Relaxed structures from a DFT study of the etch step *Mg + *OH + HCl(g) → *Mg-Cl + H2O(g) (HCl turning OH into H2O; once the site has reacted with 1 HCl) on bare MgO(100)

They can include metastable forms, forms that only their symmetry keeps from distorting, and reference structures, such as a clean host or a free molecule. Many lattices were held, and may come from another functional. Learned potentials proposed many of the starting structures, and made any amorphous part.

A slab (2 Cl, 2 H, 48 Mg and 48 O atoms), relaxed in r2SCAN+rVV10 with the first 32 atoms held:
100
Lattice="11.8655 0 0 0 11.8655 0 0 0 22.5" pbc="T T F"
O 1.464 1.476 6
O 4.431 1.476 6
O 7.397 1.476 6
O 10.364 1.476 6
Mg 2.948 2.96 6.04
Mg 5.915 2.96 6.04
Mg 8.881 2.96 6.04
Mg 11.847 2.96 6.04
O 1.464 4.442 6
O 4.431 4.442 6
O 7.397 4.442 6
O 10.364 4.442 6
Mg 2.948 5.926 6.04
Mg 5.915 5.926 6.04
Mg 8.881 5.926 6.04
Mg 11.847 5.926 6.04
O 1.464 7.408 6
O 4.431 7.408 6
O 7.397 7.408 6
O 10.364 7.408 6
Mg 2.948 8.892 6.04
Mg 5.915 8.892 6.04
Mg 8.881 8.892 6.04
Mg 11.847 8.892 6.04
O 1.464 10.375 6
O 4.431 10.375 6
O 7.397 10.375 6
O 10.364 10.375 6
Mg 2.948 11.859 6.04
Mg 5.915 11.859 6.04
Mg 8.881 11.859 6.04
Mg 11.847 11.859 6.04
Mg 1.465 1.476 8.008
Mg 4.427 1.485 8.14
Mg 7.397 1.477 8.11
Mg 10.367 1.465 8.14
O 5.915 2.961 8.11
O 8.889 2.96 8.109
Mg 1.475 4.437 8.14
Mg 7.401 4.445 8.113
Mg 10.36 4.447 8.115
Mg 4.446 4.458 8.111
O 2.949 5.927 8.11
O 5.925 5.936 8.099
O 8.883 5.923 8.108
O 11.847 5.917 8.109
Mg 1.465 7.409 8.11
Mg 4.434 7.411 8.114
Mg 7.398 7.41 8.105
Mg 10.36 7.404 8.113
O 2.949 8.9 8.109
O 5.911 8.894 8.108
O 8.87 8.881 8.098
O 11.844 8.889 8.109
Mg 1.454 10.378 8.14
Mg 4.436 10.371 8.115
Mg 7.394 10.371 8.113
Mg 10.348 10.36 8.11
O 5.906 11.858 8.109
O 8.878 11.856 8.11
O 0.005 0.015 8.166
O 2.916 0.024 8.156
O 0.014 2.926 8.156
O 2.925 2.935 8.167
O 4.418 1.473 10.201
O 7.397 1.476 10.217
O 10.376 1.479 10.199
Mg 5.944 2.97 10.198
Mg 8.871 2.955 10.19
Mg 11.772 3.033 10.244
O 1.461 4.428 10.2
O 7.413 4.443 10.217
O 4.496 4.507 10.175
O 10.353 4.452 10.224
Mg 5.932 5.944 10.184
Mg 8.882 5.925 10.191
Mg 11.85 5.932 10.19
Mg 2.959 5.954 10.199
O 1.464 7.407 10.217
O 4.431 7.424 10.218
O 7.398 7.409 10.217
O 10.363 7.392 10.217
Mg 2.942 8.883 10.191
Mg 5.915 8.893 10.192
Mg 8.863 8.875 10.184
Mg 11.836 8.861 10.199
O 10.298 10.308 10.173
O 1.468 10.386 10.2
O 4.441 10.364 10.225
O 7.381 10.375 10.218
Mg 3.022 11.783 10.245
Mg 8.851 11.847 10.199
Mg 5.92 11.863 10.191
Mg 3.115 3.126 10.345
Mg 11.678 11.689 10.343
O 1.464 1.471 10.931
H 0.923 0.932 11.731
H 2.003 2.012 11.733
Cl 11.846 -0.001 12.793
Cl 2.934 2.946 12.796

A slab (2 Cl, 2 H, 48 Mg and 48 O atoms), relaxed in r2SCAN+rVV10 with the first 32 atoms held:
100
Lattice="11.8655 0 0 0 11.8655 0 0 0 22.5" pbc="T T F"
O 1.464 1.476 6
O 4.431 1.476 6
O 7.397 1.476 6
O 10.364 1.476 6
Mg 2.948 2.96 6.04
Mg 5.915 2.96 6.04
Mg 8.881 2.96 6.04
Mg 11.847 2.96 6.04
O 1.464 4.442 6
O 4.431 4.442 6
O 7.397 4.442 6
O 10.364 4.442 6
Mg 2.948 5.926 6.04
Mg 5.915 5.926 6.04
Mg 8.881 5.926 6.04
Mg 11.847 5.926 6.04
O 1.464 7.408 6
O 4.431 7.408 6
O 7.397 7.408 6
O 10.364 7.408 6
Mg 2.948 8.892 6.04
Mg 5.915 8.892 6.04
Mg 8.881 8.892 6.04
Mg 11.847 8.892 6.04
O 1.464 10.375 6
O 4.431 10.375 6
O 7.397 10.375 6
O 10.364 10.375 6
Mg 2.948 11.859 6.04
Mg 5.915 11.859 6.04
Mg 8.881 11.859 6.04
Mg 11.847 11.859 6.04
O 11.862 0.013 8.138
Mg 1.482 1.478 8.062
Mg 4.423 1.475 8.143
Mg 7.392 1.477 8.112
Mg 10.36 1.474 8.122
O 2.931 2.945 8.15
O 11.86 2.938 8.133
O 5.915 2.96 8.111
O 8.886 2.959 8.113
Mg 1.473 4.441 8.125
Mg 4.435 4.445 8.116
Mg 7.394 4.444 8.114
Mg 10.355 4.454 8.105
O 2.948 5.925 8.108
O 5.92 5.928 8.105
O 8.88 5.927 8.109
O 11.842 5.924 8.107
Mg 1.466 7.409 8.108
Mg 4.434 7.407 8.111
Mg 7.397 7.41 8.109
Mg 10.362 7.408 8.112
O 2.947 8.89 8.107
O 5.92 8.887 8.104
O 8.881 8.891 8.11
O 11.842 8.894 8.109
Mg 1.472 10.373 8.127
Mg 4.436 10.372 8.114
Mg 7.394 10.372 8.114
Mg 10.355 10.365 8.108
O 5.916 11.858 8.111
O 8.886 11.858 8.114
O 2.927 0.007 8.151
O 4.431 1.476 10.212
O 7.401 1.475 10.223
O 10.373 1.478 10.236
Mg 5.924 2.96 10.195
Mg 8.862 2.962 10.19
Mg 11.778 3.039 10.183
O 1.447 4.444 10.193
O 7.402 4.443 10.222
O 4.462 4.475 10.201
O 10.346 4.456 10.219
Mg 2.951 5.938 10.189
Mg 5.917 5.932 10.187
Mg 8.876 5.931 10.188
Mg 11.848 5.939 10.184
O 1.465 7.406 10.217
O 4.432 7.407 10.218
O 7.399 7.408 10.222
O 10.364 7.409 10.222
Mg 2.952 8.875 10.186
Mg 5.917 8.887 10.185
Mg 8.874 8.888 10.188
Mg 11.851 8.876 10.187
O 4.459 10.338 10.189
O 1.45 10.365 10.206
O 7.401 10.375 10.223
O 10.347 10.361 10.223
Mg 11.782 11.779 10.194
Mg 5.919 11.855 10.196
Mg 8.864 11.857 10.191
Mg 3.042 3.058 10.316
Mg 3.032 11.762 10.306
O 1.395 1.444 10.415
H 1.533 1.599 11.371
Cl 2.632 2.912 12.836
Cl 3.015 11.688 12.908
H 2.923 1.279 12.99

A slab (2 Cl, 2 H, 48 Mg and 48 O atoms), relaxed in r2SCAN+rVV10 with the first 32 atoms held:
100
Lattice="11.8655 0 0 0 11.8655 0 0 0 22.5" pbc="T T F"
O 1.464 1.476 6
O 4.431 1.476 6
O 7.397 1.476 6
O 10.364 1.476 6
Mg 2.948 2.96 6.04
Mg 5.915 2.96 6.04
Mg 8.881 2.96 6.04
Mg 11.847 2.96 6.04
O 1.464 4.442 6
O 4.431 4.442 6
O 7.397 4.442 6
O 10.364 4.442 6
Mg 2.948 5.926 6.04
Mg 5.915 5.926 6.04
Mg 8.881 5.926 6.04
Mg 11.847 5.926 6.04
O 1.464 7.408 6
O 4.431 7.408 6
O 7.397 7.408 6
O 10.364 7.408 6
Mg 2.948 8.892 6.04
Mg 5.915 8.892 6.04
Mg 8.881 8.892 6.04
Mg 11.847 8.892 6.04
O 1.464 10.375 6
O 4.431 10.375 6
O 7.397 10.375 6
O 10.364 10.375 6
Mg 2.948 11.859 6.04
Mg 5.915 11.859 6.04
Mg 8.881 11.859 6.04
Mg 11.847 11.859 6.04
O 2.937 0 8.126
O 11.859 0.004 8.141
Mg 1.468 1.48 8.079
Mg 4.428 1.482 8.125
Mg 7.396 1.477 8.11
Mg 10.365 1.469 8.125
O 2.938 2.949 8.143
O 11.854 2.948 8.126
O 5.913 2.96 8.113
O 8.881 2.961 8.11
Mg 1.472 4.438 8.125
Mg 4.432 4.444 8.116
Mg 7.395 4.444 8.114
Mg 10.355 4.452 8.104
O 2.949 5.924 8.113
O 5.916 5.927 8.11
O 8.879 5.928 8.109
O 11.845 5.925 8.109
Mg 1.465 7.408 8.11
Mg 4.434 7.405 8.113
Mg 7.398 7.41 8.111
Mg 10.363 7.41 8.114
O 2.951 8.891 8.11
O 5.917 8.889 8.109
O 8.88 8.891 8.11
O 11.846 8.893 8.113
Mg 1.459 10.375 8.125
Mg 4.442 10.366 8.104
Mg 7.4 10.373 8.114
Mg 10.363 10.375 8.117
O 5.914 11.855 8.109
O 8.882 11.858 8.114
O 4.423 1.464 10.205
O 7.394 1.475 10.222
O 10.361 1.49 10.217
Mg 5.927 2.958 10.192
Mg 8.865 2.961 10.188
Mg 11.772 3.031 10.18
O 1.453 4.434 10.204
O 7.399 4.443 10.223
O 4.456 4.465 10.222
O 10.347 4.459 10.217
Mg 2.948 5.936 10.192
Mg 5.919 5.93 10.19
Mg 8.878 5.931 10.187
Mg 11.847 5.936 10.187
O 1.465 7.404 10.221
O 4.432 7.409 10.223
O 7.398 7.409 10.224
O 10.365 7.408 10.223
Mg 2.95 8.875 10.187
Mg 5.92 8.887 10.187
Mg 8.877 8.889 10.189
Mg 11.851 8.88 10.192
O 1.48 10.37 10.214
O 4.449 10.356 10.217
O 7.397 10.375 10.224
O 10.346 10.356 10.222
Mg 3.02 11.78 10.18
Mg 5.925 11.857 10.187
Mg 8.869 11.861 10.193
O 1.42 1.429 10.279
Mg 3.034 3.044 10.31
Mg 11.777 11.787 10.284
H 1.603 1.616 11.239
Cl 2.407 2.421 12.834
Cl 0.102 0.108 13.025
H 1.06 1.084 13.095

A slab (2 Cl, 48 Mg and 47 O atoms), relaxed in r2SCAN+rVV10 with the first 32 atoms held:
97
Lattice="11.8655 0 0 0 11.8655 0 0 0 22.5" pbc="T T F"
O 1.464 1.476 6
O 4.431 1.476 6
O 7.397 1.476 6
O 10.364 1.476 6
Mg 2.948 2.96 6.04
Mg 5.915 2.96 6.04
Mg 8.881 2.96 6.04
Mg 11.847 2.96 6.04
O 1.464 4.442 6
O 4.431 4.442 6
O 7.397 4.442 6
O 10.364 4.442 6
Mg 2.948 5.926 6.04
Mg 5.915 5.926 6.04
Mg 8.881 5.926 6.04
Mg 11.847 5.926 6.04
O 1.464 7.408 6
O 4.431 7.408 6
O 7.397 7.408 6
O 10.364 7.408 6
Mg 2.948 8.892 6.04
Mg 5.915 8.892 6.04
Mg 8.881 8.892 6.04
Mg 11.847 8.892 6.04
O 1.464 10.375 6
O 4.431 10.375 6
O 7.397 10.375 6
O 10.364 10.375 6
Mg 2.948 11.859 6.04
Mg 5.915 11.859 6.04
Mg 8.881 11.859 6.04
Mg 11.847 11.859 6.04
Mg 1.442 1.454 8.003
O 0.01 0.02 8.112
Mg 4.436 1.471 8.135
Mg 7.412 1.469 8.112
O 5.908 2.962 8.112
O 8.886 2.963 8.113
Mg 1.461 4.445 8.133
Mg 7.402 4.444 8.113
Mg 4.45 4.461 8.105
Mg 10.348 4.453 8.108
O 2.951 5.919 8.112
O 5.916 5.927 8.107
O 8.877 5.924 8.106
O 11.846 5.917 8.109
Mg 1.46 7.42 8.107
Mg 4.434 7.413 8.114
Mg 7.4 7.413 8.105
Mg 10.358 7.417 8.111
O 2.95 8.9 8.117
O 5.912 8.888 8.107
O 8.869 8.878 8.094
O 11.853 8.886 8.108
Mg 4.443 10.36 8.11
Mg 7.41 10.371 8.115
Mg 10.371 10.386 8.117
O 5.906 11.856 8.111
O 8.876 11.861 8.112
O 2.924 0.023 8.171
Mg 10.38 1.443 8.16
O 0.014 2.938 8.165
O 2.921 2.931 8.165
Mg 1.43 10.395 8.164
O 10.31 10.304 10.124
O 4.436 1.477 10.221
O 7.398 1.474 10.219
O 10.371 1.497 10.215
Mg 8.861 2.95 10.195
Mg 5.951 2.957 10.187
Mg 3.081 3.091 10.22
Mg 11.714 3.07 10.235
O 1.467 4.444 10.22
O 7.398 4.442 10.219
O 4.468 4.478 10.225
O 10.335 4.476 10.223
Mg 5.928 5.939 10.189
Mg 8.875 5.936 10.188
Mg 2.947 5.959 10.186
Mg 11.84 5.955 10.185
O 1.463 7.406 10.216
O 4.43 7.408 10.222
O 7.395 7.405 10.216
O 10.36 7.395 10.212
Mg 2.939 8.87 10.197
Mg 5.927 8.886 10.192
Mg 8.875 8.885 10.187
Mg 11.826 8.876 10.203
O 4.463 10.344 10.228
O 1.471 10.382 10.247
O 7.387 10.369 10.215
Mg 3.062 11.727 10.239
Mg 8.878 11.839 10.242
Mg 5.951 11.851 10.188
Mg 11.634 11.666 10.679
Cl 1.537 1.545 11.335
Cl 10.995 11.424 12.929
